Relaxed structures: Fd-3m ZrW2(110) on P-4m2 CdZnTe2(100) [zincblende (110)]

2 cells of ZrW2(110) on 3 of CdZnTe2(100), with [001] along [011]; the film is strained by +2.7% and +0.9% in the plane and −1.2% along its normal. The learned potential PET-MAD placed the film on the substrate, for up to three pairs of terminations. DFT then relaxed up to 6 Å on each side of the interface, with the rest of the substrate held and the rest of the film rigid, and the same atoms of each slab alone.

The interface (15 Cd, 30 Te, 40 W, 15 Zn and 20 Zr atoms), relaxed in r2SCAN+rVV10:
120
Lattice="4.4305 6.3806 0 -8.861 6.3806 0 0 0 46.08" pbc="T T F"
Te -2.219 4.465 6.786
Te 2.211 4.465 6.786
Te -2.219 10.846 6.786
Cd -4.434 5.92 7.505
Cd -0.004 5.92 7.505
Cd -4.434 12.3 7.505
Zn -2.218 3.23 9.092
Zn 2.213 3.23 9.092
Zn -2.218 9.61 9.092
Te -0.003 1.747 9.152
Te -4.434 8.128 9.152
Te -0.003 8.128 9.152
Cd 0 0 11.355
Te -2.215 4.653 11.355
Te 2.215 4.653 11.355
Cd -4.43 6.381 11.355
Cd 0 6.381 11.355
Te -2.215 11.034 11.355
Te 0 1.727 13.571
Zn -2.215 3.19 13.571
Zn 2.215 3.19 13.571
Te -4.431 8.108 13.571
Te 0 8.108 13.571
Zn -2.215 9.571 13.571
Cd 0 0 15.786
Te -2.215 4.653 15.786
Te 2.215 4.653 15.786
Cd -4.43 6.381 15.786
Cd 0 6.381 15.786
Te -2.215 11.034 15.786
Te 0 1.727 18.001
Zn -2.215 3.19 18.001
Zn 2.215 3.19 18.001
Te -4.431 8.108 18.001
Te 0 8.108 18.001
Zn -2.215 9.571 18.001
Cd 0 0 20.216
Te -2.215 4.653 20.216
Te 2.215 4.653 20.216
Cd -4.43 6.381 20.216
Cd 0 6.381 20.216
Te -2.215 11.034 20.216
Zn -2.017 9.311 22.223
Te 0.022 1.895 22.333
Zn -2.36 3.094 22.355
Te -4.366 8.097 22.407
Zn -6.514 9.604 22.419
Te 0.074 7.836 22.691
Te -2.258 11.14 24.105
Cd 4.369 6.4 24.313
Te -2.103 4.734 24.504
Te 2.306 4.615 24.727
Cd -4.563 6.436 24.653
Cd -0.1 6.232 25.897
Te -2.69 8.138 26.34
Te -2.146 1.612 26.567
Te -7.492 7.961 26.564
Zn -5.058 9.697 26.594
Zn -3.495 4.764 26.74
Zn -2.145 11.095 26.728
W -0.645 3.906 27.594
W 3.869 5.718 27.574
W -4.941 7.117 27.561
W -0.427 8.693 27.683
W -0.523 1.631 28.905
W -2.756 3.252 28.897
W -4.979 4.836 28.884
W -7.194 6.353 28.864
Zr -2.177 6.402 28.877
Zr 1.092 6.371 28.915
Zr -3.335 9.615 28.924
Zr 2.209 3.261 28.986
W -0.546 4.031 30.18
W 3.864 5.622 30.168
W -4.969 7.238 30.174
W -0.557 8.796 30.177
Zr -2.205 1.634 31.519
Zr 1.119 1.625 31.52
Zr -6.644 4.837 31.517
Zr -3.316 4.832 31.523
W 1.662 4.828 31.535
W -0.551 6.414 31.532
W -2.763 8.011 31.523
W -4.983 9.615 31.524
W -0.548 4.025 32.844
W 3.882 5.62 32.844
W -4.978 7.215 32.844
W -0.548 8.81 32.844
W -0.546 1.631 34.172
W -2.763 3.227 34.172
Zr 2.223 3.229 34.173
W -4.976 4.822 34.172
W -7.193 6.417 34.172
Zr -2.208 6.419 34.173
Zr 1.114 6.416 34.172
Zr -3.317 9.607 34.172
W -0.545 4.028 35.485
W 3.882 5.617 35.486
W -4.975 7.218 35.485
W -0.548 8.807 35.486
Zr 1.102 1.607 36.83
Zr -2.193 1.651 36.829
Zr -6.623 4.841 36.829
Zr -3.329 4.798 36.83
W 1.669 4.821 36.86
W -0.543 6.416 36.863
W -2.762 8.011 36.86
W -4.974 9.606 36.863
W -0.546 4.03 38.216
W 3.892 5.61 38.212
W -4.976 7.22 38.216
W -0.539 8.801 38.212
W -0.538 1.629 39.294
W -2.756 3.224 39.321
Zr 2.187 3.185 39.284
W -4.968 4.819 39.294
W -7.186 6.414 39.321
Zr -2.243 6.376 39.284
Zr 1.152 6.46 39.285
Zr -3.278 9.65 39.285

The strained slab of Fd-3m ZrW2(110) alone (40 W and 20 Zr atoms), relaxed in r2SCAN+rVV10:
60
Lattice="4.4305 6.3806 0 -8.861 6.3806 0 0 0 25.6" pbc="T T F"
W -0.481 4.014 7.01
W 3.877 5.61 7.01
W -4.912 7.204 7.01
W -0.554 8.8 7.01
W -0.518 1.622 8.084
W -2.733 3.217 8.099
W -4.949 4.812 8.084
W -7.164 6.407 8.099
Zr -2.176 6.414 8.197
Zr 1.14 6.401 8.197
Zr -6.607 9.604 8.197
Zr -3.29 9.591 8.197
W -0.516 4.02 9.453
W -4.947 7.211 9.453
W -0.52 8.794 9.453
W -4.951 11.985 9.453
Zr -2.175 1.625 10.775
Zr -6.605 4.815 10.775
Zr -3.292 4.809 10.776
W 1.697 4.812 10.818
W -0.518 6.407 10.817
Zr -7.723 8 10.776
W -2.733 8.003 10.818
W -4.949 9.598 10.817
W -0.518 4.015 12.115
W -4.949 7.205 12.115
W -0.519 8.8 12.115
W -4.949 11.99 12.115
W -0.516 1.621 13.443
W -2.733 3.216 13.443
W -4.947 4.812 13.443
W -7.163 6.407 13.443
Zr -2.178 6.409 13.444
Zr 1.143 6.406 13.443
Zr -6.609 9.599 13.444
Zr -3.287 9.596 13.443
W -0.515 4.018 14.756
W -4.946 7.208 14.756
W -0.519 8.797 14.757
W -4.949 11.988 14.757
Zr -2.163 1.64 16.1
Zr -6.594 4.831 16.1
Zr -3.299 4.787 16.101
W 1.698 4.81 16.131
W -0.514 6.406 16.134
Zr -7.729 7.978 16.101
W -2.732 8.001 16.131
W -4.944 9.596 16.134
W -0.516 4.02 17.488
W -4.947 7.21 17.488
W -0.509 8.79 17.484
W -4.94 11.981 17.484
W -0.508 1.619 18.565
W -2.726 3.214 18.592
W -4.939 4.809 18.565
W -7.157 6.404 18.592
Zr -2.213 6.366 18.556
Zr 1.182 6.449 18.556
Zr -6.644 9.556 18.556
Zr -3.249 9.64 18.556

The interface (15 Cd, 30 Te, 40 W, 15 Zn and 20 Zr atoms), relaxed in r2SCAN+rVV10:
120
Lattice="4.4305 6.3806 0 -8.861 6.3806 0 0 0 48" pbc="T T F"
Te -2.219 4.465 7.279
Te 2.211 4.465 7.279
Te -2.219 10.846 7.279
Cd -4.434 5.92 7.998
Cd -0.004 5.92 7.998
Cd -4.434 12.3 7.998
Te -0.003 1.747 9.644
Zn -2.218 3.23 9.585
Zn 2.213 3.23 9.585
Te -4.434 8.128 9.644
Te -0.003 8.128 9.644
Zn -2.218 9.61 9.585
Cd 0 0 11.848
Te -2.215 4.653 11.848
Te 2.215 4.653 11.848
Cd -4.43 6.381 11.848
Cd 0 6.381 11.848
Te -2.215 11.034 11.848
Te 0 1.727 14.063
Zn -2.215 3.19 14.063
Zn 2.215 3.19 14.063
Te -4.431 8.108 14.063
Te 0 8.108 14.063
Zn -2.215 9.571 14.063
Cd 0 0 16.279
Te -2.215 4.653 16.279
Te 2.215 4.653 16.279
Cd -4.43 6.381 16.279
Cd 0 6.381 16.279
Te -2.215 11.034 16.279
Te 0 1.727 18.494
Zn -2.215 3.19 18.494
Zn 2.215 3.19 18.494
Te -4.431 8.108 18.494
Te 0 8.108 18.494
Zn -2.215 9.571 18.494
Cd 0 0 20.709
Te -2.215 4.653 20.709
Te 2.215 4.653 20.709
Cd -4.43 6.381 20.709
Cd 0 6.381 20.709
Te -2.215 11.034 20.709
Te 0.032 2.009 22.683
Zn -2.01 9.357 22.758
Zn -2.363 3.172 22.933
Te -4.331 8.132 22.912
Zn -6.488 9.655 22.961
Te 0.057 7.836 23.185
Cd 4.292 6.388 24.484
Te -6.622 4.903 24.551
Cd -4.237 6.317 25.005
Te -2.276 4.413 25.3
Te 2.319 4.658 25.254
Cd -0.031 6.19 25.926
Te 0.304 1.708 26.902
Zn -2.764 11.267 27.009
Te -4.966 7.534 27.589
Te -1.049 8.759 27.558
Zn -0.928 4.271 27.774
Zn 3.304 5.399 27.753
Zr 1.716 3.228 29.085
W -3.287 3.303 29.088
W -5.475 4.946 29.126
W -7.703 6.413 29.059
Zr 0.604 6.484 29.112
W -1.2 1.674 29.174
Zr -2.695 6.451 29.152
Zr -3.762 9.676 29.216
W 3.377 5.697 30.323
W -1.034 4.055 30.353
W -5.527 7.266 30.394
W -1.023 8.866 30.39
Zr 0.567 1.663 31.677
Zr -3.831 4.844 31.691
W 1.16 4.857 31.672
W -1.057 6.452 31.682
W -3.267 8.056 31.703
Zr 1.686 8.069 31.706
W -5.497 9.656 31.673
Zr -2.697 11.256 31.703
W -1.065 4.073 33.041
W 3.363 5.665 33.028
W -5.489 7.249 33.033
W -1.06 8.859 33.047
W -1.06 1.676 34.354
W -3.277 3.271 34.354
Zr 1.708 3.273 34.355
W -5.491 4.866 34.354
W -7.708 6.461 34.354
Zr -2.722 6.463 34.355
Zr 0.599 6.461 34.354
Zr -3.831 9.651 34.354
W -1.063 4.069 35.682
W 3.368 5.665 35.682
W -5.493 7.26 35.682
W -1.062 8.855 35.682
Zr 0.597 1.671 37.048
Zr -3.833 4.862 37.048
W 1.157 4.865 37.007
W -1.058 6.46 37.007
W -3.274 8.056 37.007
Zr 1.712 8.059 37.048
W -5.489 9.65 37.007
Zr -2.719 11.249 37.048
W -1.052 4.082 38.355
W 3.367 5.648 38.352
W -5.482 7.272 38.355
W -1.064 8.839 38.352
Zr 1.71 3.268 39.61
Zr -2.72 6.459 39.61
Zr 0.606 6.46 39.611
Zr -3.824 9.65 39.611
W -1.058 1.671 39.732
W -3.272 3.267 39.739
W -5.488 4.861 39.732
W -7.703 6.457 39.739
W -1.015 4.093 40.789
W 3.329 5.632 40.789
W -5.446 7.283 40.789
W -1.101 8.822 40.789

The strained slab of Fd-3m ZrW2(110) alone (40 W and 20 Zr atoms), relaxed in r2SCAN+rVV10:
60
Lattice="4.4305 6.3806 0 -8.861 6.3806 0 0 0 25.6" pbc="T T F"
W -0.998 1.729 7.027
W -3.213 3.325 7.005
Zr 1.744 3.28 7.018
W -5.429 4.919 7.027
W -7.643 6.515 7.005
Zr -2.687 6.47 7.018
Zr 0.691 6.56 7.018
Zr -3.74 9.75 7.018
W -1.018 4.096 8.174
W 3.452 5.744 8.174
W -5.448 7.286 8.174
W -0.979 8.934 8.174
Zr 0.654 1.71 9.508
Zr -3.777 4.9 9.508
W 1.217 4.92 9.493
W -0.999 6.516 9.496
W -3.214 8.11 9.493
Zr 1.78 8.131 9.508
W -5.429 9.706 9.496
Zr -2.65 11.321 9.508
W -0.995 4.126 10.848
W 3.429 5.715 10.847
W -5.426 7.316 10.848
W -1.002 8.905 10.847
W -0.997 1.73 12.156
W -3.214 3.325 12.156
Zr 1.771 3.327 12.157
W -5.428 4.92 12.156
W -7.645 6.515 12.156
Zr -2.659 6.517 12.157
Zr 0.662 6.514 12.156
Zr -3.768 9.705 12.156
W -1 4.123 13.484
W 3.431 5.718 13.484
W -5.43 7.313 13.484
W -0.999 8.909 13.484
W 1.22 4.919 14.809
W -0.995 6.514 14.809
W -3.211 8.109 14.809
W -5.426 9.704 14.809
Zr 0.66 1.725 14.85
Zr -3.77 4.915 14.85
Zr 1.775 8.112 14.851
Zr -2.656 11.303 14.851
W -0.989 4.136 16.158
W 3.43 5.702 16.155
W -5.419 7.326 16.158
W -1.001 8.892 16.155
Zr 1.774 3.322 17.413
Zr -2.657 6.512 17.413
Zr 0.669 6.513 17.413
Zr -3.761 9.704 17.413
W -0.995 1.724 17.535
W -3.209 3.32 17.541
W -5.425 4.915 17.535
W -7.639 6.511 17.541
W -0.952 4.147 18.591
W 3.392 5.685 18.592
W -5.383 7.337 18.591
W -1.038 8.876 18.592

The interface (15 Cd, 30 Te, 40 W, 15 Zn and 20 Zr atoms), relaxed in r2SCAN+rVV10:
120
Lattice="4.4305 6.3806 0 -8.861 6.3806 0 0 0 48" pbc="T T F"
Te -2.219 4.465 7.074
Te 2.211 4.465 7.074
Te -2.219 10.846 7.074
Cd -4.434 5.92 7.793
Cd -0.004 5.92 7.793
Cd -4.434 12.3 7.793
Te -0.003 1.747 9.44
Zn -2.218 3.23 9.38
Zn 2.213 3.23 9.38
Te -4.434 8.128 9.44
Te -0.003 8.128 9.44
Zn -2.218 9.61 9.38
Cd 0 0 11.643
Te -2.215 4.653 11.643
Te 2.215 4.653 11.643
Cd -4.43 6.381 11.643
Cd 0 6.381 11.643
Te -2.215 11.034 11.643
Te 0 1.727 13.859
Zn -2.215 3.19 13.859
Zn 2.215 3.19 13.859
Te -4.431 8.108 13.859
Te 0 8.108 13.859
Zn -2.215 9.571 13.859
Cd 0 0 16.074
Te -2.215 4.653 16.074
Te 2.215 4.653 16.074
Cd -4.43 6.381 16.074
Cd 0 6.381 16.074
Te -2.215 11.034 16.074
Te 0 1.727 18.289
Zn -2.215 3.19 18.289
Zn 2.215 3.19 18.289
Te -4.431 8.108 18.289
Te 0 8.108 18.289
Zn -2.215 9.571 18.289
Cd 0 0 20.505
Te -2.215 4.653 20.505
Te 2.215 4.653 20.505
Cd -4.43 6.381 20.505
Cd 0 6.381 20.505
Te -2.215 11.034 20.505
Zn 2.092 3.056 22.562
Te 0.025 8.196 22.626
Zn -2.151 3.182 22.716
Te -4.475 8.155 22.711
Zn -2.224 9.582 22.761
Te -0.027 1.573 22.875
Cd 0.03 6.167 24.492
Te 2.321 4.646 24.608
Te -2.484 5.054 24.584
Cd -4.827 6.704 25.086
Te -1.949 10.693 25.234
Cd -8.767 6.445 25.379
Te -0.6 2.715 26.907
Zn 1.829 4.286 27.129
Zn -2.901 4.395 27.085
Te 0.428 7.477 27.06
Zn -3.68 10.882 27.24
Te -5.511 7.863 27.81
W -1.069 9.812 27.985
W 3.411 6.548 28.063
W -3.214 9.012 29.21
Zr -2.645 2.609 29.301
W 1.173 5.809 29.283
W -1.088 7.362 29.317
W -5.406 10.546 29.262
Zr 0.768 2.597 29.428
Zr -7.09 5.8 29.443
Zr -3.809 5.817 29.394
W -0.973 5.053 30.569
W 3.427 6.638 30.585
W -0.975 9.798 30.57
W -5.388 8.249 30.66
W -0.974 2.659 31.91
W -3.19 4.232 31.9
Zr 1.806 4.249 31.935
W -5.41 5.826 31.946
Zr -2.644 7.431 31.928
Zr 0.672 7.419 31.904
Zr -3.759 10.607 31.924
W -7.627 7.426 31.959
W -0.979 9.815 33.243
W -0.977 5.043 33.253
W 3.441 6.638 33.252
W -5.403 8.236 33.276
Zr 0.681 2.649 34.584
Zr -2.64 2.652 34.584
Zr -7.071 5.842 34.584
Zr -3.749 5.839 34.584
W 1.236 5.84 34.584
W -0.978 7.435 34.583
W -3.195 9.03 34.584
W -5.409 10.625 34.583
W -0.974 5.05 35.905
W 3.458 6.647 35.874
W -5.404 8.24 35.905
W -0.973 9.837 35.874
W -0.972 2.674 37.245
W -3.167 4.256 37.239
W -5.402 5.865 37.245
W -7.598 7.447 37.239
Zr 0.664 7.406 37.244
Zr -3.767 10.597 37.244
Zr 1.789 4.24 37.277
Zr -2.642 7.43 37.277
W 3.453 6.644 38.494
W -0.978 9.835 38.494
W -0.979 5.025 38.681
W -5.41 8.215 38.681
Zr -2.701 2.553 39.759
Zr 0.63 2.555 39.761
Zr -7.131 5.744 39.759
Zr -3.8 5.745 39.761
W -0.97 7.404 39.824
W -5.4 10.594 39.824
W 1.205 5.825 39.851
W -3.225 9.015 39.851
W 3.412 6.571 40.923
W -1.019 9.761 40.923

The strained slab of Fd-3m ZrW2(110) alone (40 W and 20 Zr atoms), relaxed in r2SCAN+rVV10:
60
Lattice="4.4305 6.3806 0 -8.861 6.3806 0 0 0 25.92" pbc="T T F"
W 3.392 6.555 6.575
W -1.039 9.745 6.575
W 1.178 5.809 7.683
W -0.998 7.398 7.703
W -3.253 9 7.683
W -5.429 10.588 7.703
Zr -2.727 2.531 7.764
Zr 0.625 2.57 7.754
Zr -7.157 5.722 7.764
Zr -3.805 5.76 7.754
W -0.974 5.071 8.932
W -5.405 8.261 8.932
W 3.414 6.606 9.031
W -1.016 9.796 9.031
W -0.998 2.642 10.309
W -3.206 4.235 10.308
Zr 1.766 4.238 10.29
W -5.429 5.833 10.309
W -7.637 7.425 10.308
Zr -2.665 7.428 10.29
Zr 0.648 7.405 10.321
Zr -3.783 10.595 10.321
W -0.998 5.037 11.629
W -5.429 8.227 11.629
W 3.429 6.627 11.657
W -1.001 9.817 11.657
Zr -2.662 2.643 12.964
Zr 0.66 2.64 12.963
Zr -7.092 5.833 12.964
Zr -3.771 5.83 12.963
W 1.214 5.831 12.963
W -1 7.426 12.963
W -3.216 9.021 12.963
W -5.43 10.617 12.963
W -0.995 5.041 14.285
W 3.436 6.638 14.253
W -5.426 8.231 14.285
W -0.995 9.828 14.253
W -0.994 2.666 15.624
W -3.189 4.247 15.618
W -5.424 5.856 15.624
W -7.619 7.438 15.618
Zr 0.642 7.397 15.623
Zr -3.788 10.588 15.623
Zr 1.767 4.231 15.656
Zr -2.663 7.422 15.656
W 3.431 6.636 16.873
W -0.999 9.826 16.873
W -1.001 5.016 17.06
W -5.431 8.207 17.06
Zr -2.722 2.545 18.138
Zr 0.609 2.546 18.14
Zr -7.153 5.735 18.138
Zr -3.822 5.736 18.14
W 1.184 5.816 18.231
W -0.991 7.395 18.203
W -3.247 9.006 18.231
W -5.422 10.585 18.203
W 3.39 6.562 19.303
W -1.04 9.752 19.303
